Relaxed structures: R-3m Sb(0001) on Pnma Ni2Si(101)

4 cells of Sb(0001) on 2 of Ni2Si(101), with [10-10] along [010]; the film is strained by −1.3% and −1.4% in the plane and +1.7% along its normal. The learned potential PET-MAD placed the film on the substrate, for up to three pairs of terminations. DFT then relaxed up to 6 Å on each side of the interface, with the rest of the substrate held and the rest of the film rigid, and the same atoms of each slab alone.

The interface (Ni48Sb32Si24), relaxed in r2SCAN+rVV10:
104
Lattice="7.396 0 0 0 8.5488 0 0 0 40.32" pbc="T T F"
Si 0.926 2.954 7.272
Si 4.624 2.954 7.272
Ni 2.775 1.335 7.553
Ni 6.473 1.335 7.553
Ni 2.778 7.258 7.84
Ni 6.476 7.258 7.84
Ni 0.925 5.243 7.869
Ni 4.623 5.243 7.869
Si 0.929 8.526 7.896
Si 4.627 8.526 7.896
Ni 2.774 3.58 8.408
Ni 6.472 3.58 8.408
Ni 0.924 1.874 9.305
Ni 4.622 1.874 9.305
Si 2.775 5.613 9.354
Si 6.473 5.613 9.354
Ni 0.925 6.948 9.667
Ni 4.623 6.948 9.667
Ni 2.773 0.247 9.779
Ni 6.471 0.247 9.779
Ni 0.926 4.3 10.154
Ni 4.624 4.3 10.154
Si 2.773 2.557 10.462
Si 6.471 2.557 10.462
Si 0.924 0.142 11.145
Si 4.622 0.142 11.145
Ni 2.773 6.946 11.427
Ni 6.471 6.946 11.427
Ni 0.923 2.444 11.828
Ni 4.621 2.444 11.828
Ni 2.774 4.376 11.864
Ni 6.472 4.376 11.864
Si 0.925 5.721 12.035
Si 4.623 5.721 12.035
Ni 2.773 0.786 12.331
Ni 6.471 0.786 12.331
Ni 0.925 7.709 13.233
Ni 4.625 7.705 13.224
Si 2.768 2.775 13.502
Si 6.469 2.775 13.509
Ni 0.919 4.15 13.691
Ni 4.617 4.136 13.712
Ni 2.778 6.057 13.782
Ni 6.473 6.062 13.785
Ni 0.923 1.572 14.197
Ni 4.613 1.563 14.189
Si 2.769 8.366 14.428
Si 6.477 8.378 14.43
Si 0.935 5.895 15.158
Si 4.622 5.897 15.158
Ni 2.745 4.126 15.425
Ni 6.494 4.135 15.433
Ni 0.926 8.2 15.846
Ni 4.625 8.192 15.801
Ni 2.756 1.537 15.935
Ni 6.484 1.567 15.93
Si 0.925 2.87 16.245
Si 4.621 2.904 16.156
Ni 6.486 6.553 16.334
Ni 2.774 6.554 16.356
Ni 0.964 4.932 17.216
Ni 4.612 4.941 17.196
Si 6.457 8.503 17.519
Si 2.797 8.487 17.567
Ni 4.625 1.28 17.757
Ni 2.868 3.256 17.774
Ni 6.393 3.298 17.81
Ni 0.925 1.215 17.899
Ni 4.638 7.233 18.097
Ni 0.934 7.204 18.267
Si 6.455 5.551 18.394
Si 2.812 5.593 18.492
Sb 0.952 3.278 19.37
Sb 4.624 2.876 19.732
Sb 0.946 0.321 20.305
Sb 4.829 7.34 20.538
Sb 0.11 6.161 20.809
Sb 3.168 5.128 21.139
Sb 3.377 0.932 21.73
Sb 6.759 2.366 21.818
Sb 1.909 2.736 23.899
Sb 5.663 4.846 23.917
Sb 1.99 7.029 23.928
Sb 5.649 0.591 23.975
Sb 0.729 0.593 25.497
Sb 4.427 2.73 25.497
Sb 0.729 4.867 25.497
Sb 4.427 7.004 25.497
Sb 3.194 0.593 27.797
Sb 6.892 2.73 27.797
Sb 3.194 4.867 27.797
Sb 6.892 7.004 27.797
Sb 5.665 0.597 29.316
Sb 1.967 2.734 29.316
Sb 5.665 4.871 29.316
Sb 1.967 7.008 29.316
Sb 0.734 0.594 31.671
Sb 4.432 2.732 31.671
Sb 0.734 4.869 31.671
Sb 4.432 7.006 31.671
Sb 3.197 0.595 33.2
Sb 6.895 2.732 33.2
Sb 3.197 4.869 33.2
Sb 6.895 7.006 33.2

The strained slab of R-3m Sb(0001) alone (Sb32), relaxed in r2SCAN+rVV10:
32
Lattice="7.396 0 0 0 8.5488 0 0 0 26.88" pbc="T T F"
Sb 0.705 0.667 6.864
Sb 4.403 2.805 6.863
Sb 0.704 4.942 6.862
Sb 4.402 7.079 6.861
Sb 3.18 0.667 8.404
Sb 6.877 2.805 8.405
Sb 3.178 4.942 8.404
Sb 6.875 7.079 8.404
Sb 5.633 0.665 10.758
Sb 1.935 2.802 10.758
Sb 5.632 4.939 10.758
Sb 1.935 7.077 10.758
Sb 0.712 0.665 12.292
Sb 4.41 2.803 12.292
Sb 0.712 4.94 12.292
Sb 4.41 7.077 12.292
Sb 3.177 0.665 14.593
Sb 6.875 2.803 14.593
Sb 3.177 4.94 14.593
Sb 6.875 7.077 14.593
Sb 5.648 0.669 16.112
Sb 1.95 2.806 16.112
Sb 5.648 4.944 16.112
Sb 1.95 7.081 16.112
Sb 0.717 0.667 18.467
Sb 4.415 2.804 18.467
Sb 0.717 4.941 18.467
Sb 4.415 7.079 18.467
Sb 3.18 0.667 19.995
Sb 6.878 2.804 19.995
Sb 3.18 4.942 19.995
Sb 6.878 7.079 19.995

The interface (Ni48Sb32Si24), relaxed in r2SCAN+rVV10:
104
Lattice="7.396 0 0 0 8.5488 0 0 0 40.32" pbc="T T F"
Ni 0.926 1.71 7.292
Ni 4.624 1.71 7.292
Si 2.774 5.544 7.506
Si 6.472 5.544 7.506
Ni 2.776 0.118 7.614
Ni 6.474 0.118 7.614
Ni 0.925 6.783 7.672
Ni 4.623 6.783 7.672
Ni 0.925 4.254 7.917
Ni 4.623 4.254 7.917
Si 2.776 2.715 8.004
Si 6.474 2.715 8.004
Si 0.926 0.128 8.938
Si 4.624 0.128 8.938
Ni 2.773 6.991 9.397
Ni 6.471 6.991 9.397
Ni 0.925 2.457 9.645
Ni 4.623 2.457 9.645
Ni 2.774 4.326 9.695
Ni 6.472 4.326 9.695
Si 0.926 5.678 9.842
Si 4.624 5.678 9.842
Ni 2.774 0.793 10.185
Ni 6.472 0.793 10.185
Ni 0.924 7.662 11.047
Ni 4.622 7.662 11.047
Si 2.774 2.738 11.348
Si 6.472 2.738 11.348
Ni 0.925 4.089 11.537
Ni 4.623 4.089 11.537
Ni 2.772 5.996 11.621
Ni 6.47 5.996 11.621
Ni 0.924 1.487 11.957
Ni 4.622 1.487 11.957
Si 2.773 8.341 12.224
Si 6.471 8.341 12.224
Si 0.924 5.856 13.006
Si 4.62 5.857 13.007
Ni 2.773 4.116 13.269
Ni 6.47 4.111 13.281
Ni 0.925 8.158 13.619
Ni 4.622 8.159 13.621
Ni 2.772 1.549 13.701
Ni 6.471 1.537 13.71
Si 0.921 2.881 13.924
Si 4.624 2.88 13.923
Ni 2.772 6.491 14.212
Ni 6.471 6.494 14.205
Ni 0.926 4.856 15.069
Ni 4.613 4.852 15.07
Si 2.775 8.508 15.352
Si 6.474 8.48 15.373
Ni 0.897 1.289 15.586
Ni 4.652 1.287 15.582
Ni 2.769 3.222 15.603
Ni 6.474 3.194 15.65
Ni 0.954 7.213 15.913
Ni 4.601 7.201 15.904
Si 2.768 5.549 16.345
Si 6.464 5.477 16.296
Si 0.927 3.045 17.122
Si 4.621 3.052 17.107
Ni 2.776 1.383 17.272
Ni 6.466 1.389 17.491
Ni 6.477 7.38 17.636
Si 0.925 0.108 17.689
Si 4.617 0.094 17.665
Ni 0.863 5.487 17.698
Ni 4.667 5.506 17.712
Ni 2.769 7.387 17.761
Ni 2.777 3.902 17.956
Ni 6.472 3.812 18.137
Sb 6.443 5.852 19.724
Sb 6.433 1.899 20
Sb 2.753 7.877 20.218
Sb 2.782 3.827 20.343
Sb 5.305 8.137 21.532
Sb 1.474 1.592 21.579
Sb 1.334 5.868 21.744
Sb 5.235 3.906 21.794
Sb 4.011 1.67 23.856
Sb 3.948 5.92 23.91
Sb 0.296 3.788 23.973
Sb 0.27 8.062 23.97
Sb 6.437 1.656 25.494
Sb 2.739 3.793 25.494
Sb 6.437 5.931 25.494
Sb 2.739 8.068 25.494
Sb 1.506 1.656 27.795
Sb 5.204 3.793 27.795
Sb 1.506 5.931 27.795
Sb 5.204 8.068 27.795
Sb 3.977 1.66 29.314
Sb 0.279 3.797 29.314
Sb 3.977 5.934 29.314
Sb 0.279 8.072 29.314
Sb 6.442 1.658 31.669
Sb 2.744 3.795 31.669
Sb 6.442 5.932 31.669
Sb 2.744 8.069 31.669
Sb 1.51 1.658 33.197
Sb 5.208 3.795 33.197
Sb 1.51 5.933 33.197
Sb 5.208 8.07 33.197

The interface (Ni48Sb32Si24), relaxed in r2SCAN+rVV10:
104
Lattice="7.396 0 0 0 8.5488 0 0 0 40.32" pbc="T T F"
Ni 2.773 3.513 7.042
Ni 6.471 3.513 7.042
Ni 0.926 1.841 7.712
Ni 4.625 1.841 7.712
Si 2.774 5.562 8.002
Si 6.472 5.562 8.002
Ni 2.775 0.141 8.111
Ni 6.473 0.141 8.111
Ni 0.925 6.814 8.215
Ni 4.623 6.814 8.215
Ni 0.924 4.253 8.477
Ni 4.622 4.253 8.477
Si 2.776 2.387 8.879
Si 6.474 2.387 8.879
Si 0.926 0.18 9.433
Si 4.624 0.18 9.433
Ni 2.773 6.994 9.908
Ni 6.471 6.994 9.908
Ni 2.774 4.328 10.232
Ni 6.472 4.328 10.232
Ni 0.925 2.462 10.254
Ni 4.623 2.462 10.254
Si 0.926 5.694 10.392
Si 4.624 5.694 10.392
Ni 2.775 0.793 10.74
Ni 6.473 0.793 10.74
Ni 0.924 7.696 11.571
Ni 4.622 7.696 11.571
Si 2.774 2.76 11.93
Si 6.472 2.76 11.93
Ni 0.925 4.123 12.094
Ni 4.623 4.123 12.094
Ni 2.772 6.021 12.171
Ni 6.47 6.021 12.171
Ni 0.924 1.52 12.518
Ni 4.622 1.52 12.518
Si 2.773 8.341 12.796
Si 6.471 8.341 12.796
Si 0.922 5.898 13.553
Si 4.618 5.897 13.553
Ni 2.772 4.141 13.846
Ni 6.462 4.148 13.846
Ni 0.927 8.211 14.183
Ni 4.617 8.208 14.185
Ni 2.773 1.565 14.271
Ni 6.465 1.559 14.275
Si 0.919 2.899 14.475
Si 4.62 2.895 14.486
Ni 2.771 6.539 14.737
Ni 6.467 6.564 14.728
Ni 0.916 4.872 15.609
Ni 4.602 4.867 15.619
Si 2.78 8.514 15.942
Si 6.473 8.528 15.952
Ni 0.94 1.31 16.144
Ni 4.607 1.315 16.166
Ni 2.752 3.247 16.219
Ni 6.472 3.241 16.201
Ni 0.935 7.217 16.469
Ni 4.625 7.219 16.478
Si 2.757 5.521 16.84
Si 6.452 5.56 16.784
Si 4.633 3.181 17.633
Si 0.901 3.11 17.674
Ni 6.482 1.486 17.926
Ni 2.799 1.557 18.045
Si 4.591 0.149 18.213
Si 0.991 0.161 18.184
Ni 0.835 5.343 18.163
Ni 4.659 5.392 18.196
Ni 2.785 7.362 18.221
Ni 6.489 7.427 18.213
Sb 6.452 4.9 19.983
Sb 6.641 0.482 20.384
Sb 2.907 2.55 20.375
Sb 2.949 6.745 20.578
Sb 5.402 2.761 21.833
Sb 1.568 4.654 21.947
Sb 1.788 0.449 22.03
Sb 5.454 6.8 21.997
Sb 4.167 0.438 24.136
Sb 4.158 4.707 24.092
Sb 0.491 2.57 24.206
Sb 0.5 6.823 24.199
Sb 6.655 0.43 25.733
Sb 2.957 2.567 25.733
Sb 6.655 4.704 25.733
Sb 2.957 6.842 25.733
Sb 1.724 0.43 28.033
Sb 5.422 2.567 28.033
Sb 1.724 4.704 28.033
Sb 5.422 6.842 28.033
Sb 4.195 0.434 29.552
Sb 0.497 2.571 29.552
Sb 4.195 4.708 29.552
Sb 0.497 6.846 29.552
Sb 6.66 0.432 31.907
Sb 2.962 2.569 31.907
Sb 6.66 4.706 31.907
Sb 2.962 6.843 31.907
Sb 1.728 0.432 33.435
Sb 5.426 2.569 33.435
Sb 1.728 4.706 33.435
Sb 5.426 6.843 33.435
